Relaxed structures from a DFT study of atomic O adsorbed on Rh(111) precovered with 4.0 CHC per nm²

They can include metastable forms and reference structures, such as a clean host or a free molecule. Learned potentials proposed many of the starting structures, and made any amorphous part.

A slab (C8H4ORh64), relaxed in rev-vdW-DF2 with the first 32 atoms held:
77
Lattice="10.7803 0 0 -5.3901 9.336 0 0 0 22.5" pbc="T T F"
Rh 0 1.556 6
Rh 2.695 1.556 6
Rh 5.39 1.556 6
Rh 8.085 1.556 6
Rh -1.347 3.89 6
Rh 1.347 3.89 6
Rh 4.043 3.89 6
Rh 6.738 3.89 6
Rh -2.695 6.224 6
Rh 0 6.224 6
Rh 2.695 6.224 6
Rh 5.39 6.224 6
Rh -4.043 8.558 6
Rh -1.348 8.558 6
Rh 1.348 8.558 6
Rh 4.043 8.558 6
Rh 1.347 0.778 8.2
Rh 4.043 0.778 8.2
Rh 6.738 0.778 8.2
Rh 9.433 0.778 8.2
Rh 0 3.112 8.2
Rh 2.695 3.112 8.2
Rh 5.39 3.112 8.2
Rh 8.085 3.112 8.2
Rh -1.347 5.446 8.2
Rh 1.347 5.446 8.2
Rh 4.043 5.446 8.2
Rh 6.738 5.446 8.2
Rh -2.695 7.78 8.2
Rh 0 7.78 8.2
Rh 2.695 7.78 8.2
Rh 5.39 7.78 8.2
Rh 10.765 0.008 10.346
Rh 4.05 2.322 10.349
Rh -4.037 6.997 10.326
Rh 2.707 0.004 10.356
Rh 5.388 0.008 10.358
Rh 8.075 0.011 10.376
Rh 6.722 2.322 10.356
Rh -1.358 2.364 10.386
Rh 1.35 2.358 10.369
Rh -2.686 4.674 10.398
Rh -0.001 4.669 10.387
Rh 2.686 4.657 10.367
Rh 5.398 4.656 10.382
Rh -1.335 6.99 10.398
Rh 1.331 6.991 10.378
Rh 4.031 7.006 10.351
Rh -0.009 1.549 12.523
Rh 2.651 1.542 12.543
Rh 4.021 3.931 12.544
Rh 2.702 6.225 12.526
Rh -1.387 8.541 12.533
Rh 8.15 1.495 12.579
Rh 6.729 3.903 12.551
Rh 5.303 6.169 12.557
Rh 1.418 8.505 12.554
Rh 4.065 8.542 12.639
Rh -4.047 8.67 12.554
Rh -1.362 3.885 12.744
Rh -2.749 6.262 12.661
Rh 1.363 3.866 12.831
Rh -0.016 6.252 12.802
Rh 5.353 1.505 13.424
C 6.664 7.056 13.777
C -0.055 8.937 13.944
C 7.007 2.411 13.96
C 3.701 2.461 13.967
O -0.035 4.664 14.03
C 5.484 7.721 14.103
C 7.952 3.376 14.229
C 2.868 3.523 14.276
C 0.456 7.69 14.262
H 5.098 7.946 15.103
H 8.192 3.858 15.183
H 2.757 4.069 15.219
H 0.851 7.317 15.213

A slab (C8H4ORh64), relaxed in rev-vdW-DF2 with the first 32 atoms held:
77
Lattice="10.7803 0 0 -5.3901 9.336 0 0 0 22.5" pbc="T T F"
Rh 0 1.556 6
Rh 2.695 1.556 6
Rh 5.39 1.556 6
Rh 8.085 1.556 6
Rh -1.347 3.89 6
Rh 1.347 3.89 6
Rh 4.043 3.89 6
Rh 6.738 3.89 6
Rh -2.695 6.224 6
Rh 0 6.224 6
Rh 2.695 6.224 6
Rh 5.39 6.224 6
Rh -4.043 8.558 6
Rh -1.348 8.558 6
Rh 1.348 8.558 6
Rh 4.043 8.558 6
Rh 1.347 0.778 8.2
Rh 4.043 0.778 8.2
Rh 6.738 0.778 8.2
Rh 9.433 0.778 8.2
Rh 0 3.112 8.2
Rh 2.695 3.112 8.2
Rh 5.39 3.112 8.2
Rh 8.085 3.112 8.2
Rh -1.347 5.446 8.2
Rh 1.347 5.446 8.2
Rh 4.043 5.446 8.2
Rh 6.738 5.446 8.2
Rh -2.695 7.78 8.2
Rh 0 7.78 8.2
Rh 2.695 7.78 8.2
Rh 5.39 7.78 8.2
Rh -4.037 7.006 10.336
Rh 2.706 0.006 10.35
Rh 5.388 0.012 10.355
Rh 8.076 0.005 10.358
Rh 10.763 0.018 10.38
Rh 1.347 2.345 10.357
Rh 4.053 2.329 10.352
Rh 6.721 2.326 10.356
Rh 9.42 2.348 10.365
Rh -2.678 4.669 10.409
Rh -0.005 4.66 10.422
Rh 2.674 4.655 10.386
Rh 5.397 4.675 10.372
Rh -1.345 6.992 10.383
Rh 1.327 6.992 10.37
Rh 4.03 7.011 10.358
Rh 2.721 1.557 12.541
Rh 6.723 3.929 12.535
Rh 4.046 3.952 12.542
Rh 2.676 6.217 12.542
Rh -1.391 8.563 12.531
Rh 8.091 1.512 12.561
Rh -0.016 1.616 12.582
Rh 5.31 6.211 12.558
Rh 1.44 8.512 12.553
Rh 4.069 8.591 12.621
Rh -4.047 8.715 12.561
Rh -2.703 6.258 12.668
Rh -0.016 6.301 12.675
Rh -1.407 3.923 12.839
Rh 1.406 3.912 12.846
Rh 5.388 1.525 13.461
C -4.076 7.081 13.762
C -0.03 8.952 13.936
C 3.734 2.486 13.988
C 7.049 2.456 13.985
O -0.006 3.045 13.963
C 5.524 7.735 14.099
C 0.397 7.663 14.216
C 7.843 3.55 14.269
C 2.937 3.579 14.279
H 5.132 7.967 15.095
H 2.831 4.132 15.219
H 7.948 4.11 15.204
H 0.748 7.249 15.168

A slab (C8H4ORh64), relaxed in rev-vdW-DF2 with the first 32 atoms held:
77
Lattice="10.7803 0 0 -5.3901 9.336 0 0 0 22.5" pbc="T T F"
Rh 0 1.556 6
Rh 2.695 1.556 6
Rh 5.39 1.556 6
Rh 8.085 1.556 6
Rh -1.347 3.89 6
Rh 1.347 3.89 6
Rh 4.043 3.89 6
Rh 6.738 3.89 6
Rh -2.695 6.224 6
Rh 0 6.224 6
Rh 2.695 6.224 6
Rh 5.39 6.224 6
Rh -4.043 8.558 6
Rh -1.348 8.558 6
Rh 1.348 8.558 6
Rh 4.043 8.558 6
Rh 1.347 0.778 8.2
Rh 4.043 0.778 8.2
Rh 6.738 0.778 8.2
Rh 9.433 0.778 8.2
Rh 0 3.112 8.2
Rh 2.695 3.112 8.2
Rh 5.39 3.112 8.2
Rh 8.085 3.112 8.2
Rh -1.347 5.446 8.2
Rh 1.347 5.446 8.2
Rh 4.043 5.446 8.2
Rh 6.738 5.446 8.2
Rh -2.695 7.78 8.2
Rh 0 7.78 8.2
Rh 2.695 7.78 8.2
Rh 5.39 7.78 8.2
Rh 10.768 0.01 10.348
Rh -4.038 6.997 10.325
Rh 4.027 7.01 10.348
Rh 2.709 0.001 10.356
Rh 5.387 0.013 10.358
Rh 8.079 0.009 10.375
Rh 4.046 2.324 10.351
Rh 6.721 2.326 10.358
Rh -1.354 2.356 10.38
Rh 1.348 2.361 10.372
Rh -2.685 4.663 10.406
Rh -0.005 4.672 10.386
Rh 2.679 4.662 10.366
Rh 5.392 4.654 10.377
Rh -1.338 6.991 10.401
Rh 1.328 6.998 10.378
Rh 0.003 1.554 12.527
Rh 2.642 1.55 12.54
Rh 4.006 3.946 12.543
Rh 2.694 6.242 12.525
Rh -1.386 8.556 12.544
Rh 8.144 1.515 12.569
Rh 6.71 3.915 12.558
Rh 5.296 6.178 12.555
Rh 1.417 8.526 12.555
Rh 4.064 8.553 12.629
Rh -4.047 8.67 12.557
Rh -1.372 3.901 12.747
Rh -2.753 6.255 12.656
Rh 1.364 3.878 12.845
Rh -0.024 6.257 12.788
Rh 5.337 1.549 13.423
C 6.669 7.046 13.778
C -0.037 8.981 13.949
C 3.67 2.475 13.963
C 6.97 2.507 13.961
O -0.042 4.682 14.031
C 5.494 7.719 14.103
C 8.278 2.85 14.235
C 2.864 3.556 14.284
C 0.423 7.712 14.253
H 5.106 7.944 15.102
H 8.804 2.849 15.196
H 2.784 4.115 15.223
H 0.784 7.315 15.208

A slab (C8H4ORh64), relaxed in rev-vdW-DF2 with the first 32 atoms held:
77
Lattice="10.7803 0 0 -5.3901 9.336 0 0 0 22.5" pbc="T T F"
Rh 0 1.556 6
Rh 2.695 1.556 6
Rh 5.39 1.556 6
Rh 8.085 1.556 6
Rh -1.347 3.89 6
Rh 1.347 3.89 6
Rh 4.043 3.89 6
Rh 6.738 3.89 6
Rh -2.695 6.224 6
Rh 0 6.224 6
Rh 2.695 6.224 6
Rh 5.39 6.224 6
Rh -4.043 8.558 6
Rh -1.348 8.558 6
Rh 1.348 8.558 6
Rh 4.043 8.558 6
Rh 1.347 0.778 8.2
Rh 4.043 0.778 8.2
Rh 6.738 0.778 8.2
Rh 9.433 0.778 8.2
Rh 0 3.112 8.2
Rh 2.695 3.112 8.2
Rh 5.39 3.112 8.2
Rh 8.085 3.112 8.2
Rh -1.347 5.446 8.2
Rh 1.347 5.446 8.2
Rh 4.043 5.446 8.2
Rh 6.738 5.446 8.2
Rh -2.695 7.78 8.2
Rh 0 7.78 8.2
Rh 2.695 7.78 8.2
Rh 5.39 7.78 8.2
Rh 6.737 6.996 10.336
Rh 5.388 0.019 10.356
Rh 8.076 0.006 10.358
Rh 10.767 0.007 10.358
Rh 4.053 2.328 10.351
Rh 6.726 2.329 10.356
Rh -1.349 2.357 10.37
Rh 1.349 2.359 10.386
Rh -2.685 4.671 10.383
Rh 0.005 4.677 10.421
Rh 2.685 4.663 10.357
Rh 5.391 4.655 10.35
Rh -1.34 6.987 10.409
Rh 1.329 7.006 10.365
Rh 4.019 7.009 10.38
Rh -2.697 9.326 10.373
Rh 2.644 1.522 12.542
Rh -0.003 1.576 12.542
Rh 4.055 3.868 12.54
Rh 6.712 3.925 12.532
Rh -1.388 8.552 12.536
Rh 8.172 1.499 12.552
Rh 5.253 6.149 12.561
Rh 2.636 6.209 12.582
Rh 4.029 8.519 12.621
Rh -4.071 8.634 12.559
Rh 1.389 8.577 12.56
Rh -1.422 3.866 12.676
Rh -2.728 6.214 12.668
Rh 1.359 3.829 12.846
Rh -0.057 6.261 12.84
Rh 5.416 1.576 13.463
C 6.653 6.992 13.763
C 7.056 2.552 13.935
C 3.757 2.527 13.987
O 1.405 5.484 13.963
C 0.052 9.008 13.985
C 5.495 7.686 14.1
C 8.386 2.824 14.217
C 2.411 2.668 14.28
C -0.498 7.773 14.269
H 5.097 7.909 15.095
H 1.88 2.482 15.219
H 8.921 2.724 15.168
H -0.926 7.399 15.205

A slab (C8H4ORh64), relaxed in rev-vdW-DF2 with the first 32 atoms held:
77
Lattice="10.7803 0 0 -5.3901 9.336 0 0 0 22.5" pbc="T T F"
Rh 0 1.556 6
Rh 2.695 1.556 6
Rh 5.39 1.556 6
Rh 8.085 1.556 6
Rh -1.347 3.89 6
Rh 1.347 3.89 6
Rh 4.043 3.89 6
Rh 6.738 3.89 6
Rh -2.695 6.224 6
Rh 0 6.224 6
Rh 2.695 6.224 6
Rh 5.39 6.224 6
Rh -4.043 8.558 6
Rh -1.348 8.558 6
Rh 1.348 8.558 6
Rh 4.043 8.558 6
Rh 1.347 0.778 8.2
Rh 4.043 0.778 8.2
Rh 6.738 0.778 8.2
Rh 9.433 0.778 8.2
Rh 0 3.112 8.2
Rh 2.695 3.112 8.2
Rh 5.39 3.112 8.2
Rh 8.085 3.112 8.2
Rh -1.347 5.446 8.2
Rh 1.347 5.446 8.2
Rh 4.043 5.446 8.2
Rh 6.738 5.446 8.2
Rh -2.695 7.78 8.2
Rh 0 7.78 8.2
Rh 2.695 7.78 8.2
Rh 5.39 7.78 8.2
Rh 8.087 0.014 10.345
Rh 1.338 6.993 10.345
Rh 0.004 0.011 10.373
Rh 2.695 0.022 10.355
Rh 1.356 2.334 10.363
Rh 4.027 2.326 10.358
Rh -1.352 2.352 10.38
Rh 6.734 2.352 10.378
Rh -2.695 4.669 10.415
Rh -0.023 4.655 10.382
Rh 2.692 4.66 10.36
Rh 5.393 4.663 10.372
Rh -4.036 7.007 10.373
Rh -1.364 6.997 10.379
Rh 4.053 6.998 10.354
Rh 0.01 9.329 10.36
Rh -0.093 1.524 12.535
Rh 5.436 1.483 12.524
Rh 8.072 1.545 12.527
Rh 1.334 3.993 12.545
Rh 0.008 6.221 12.533
Rh -1.266 8.562 12.531
Rh 4 3.967 12.552
Rh 2.696 6.229 12.595
Rh 5.393 6.23 12.585
Rh 1.36 8.544 12.593
Rh -4.128 8.569 12.556
Rh 4.036 8.552 12.594
Rh 6.625 3.83 12.8
Rh -2.697 6.36 12.777
Rh -1.292 3.85 12.98
Rh 2.651 1.609 13.323
C 4.291 2.539 13.91
C 1.039 2.583 13.909
O 2.694 7.783 13.873
C -2.759 9.061 13.92
C -2.69 4.694 13.978
C 5.63 2.64 14.245
C 6.92 5.353 14.248
C -2.2 7.838 14.24
C -0.281 2.651 14.326
H 6.138 2.44 15.192
H 6.416 5.651 15.17
H -1.799 7.468 15.188
H -0.731 2.354 15.277
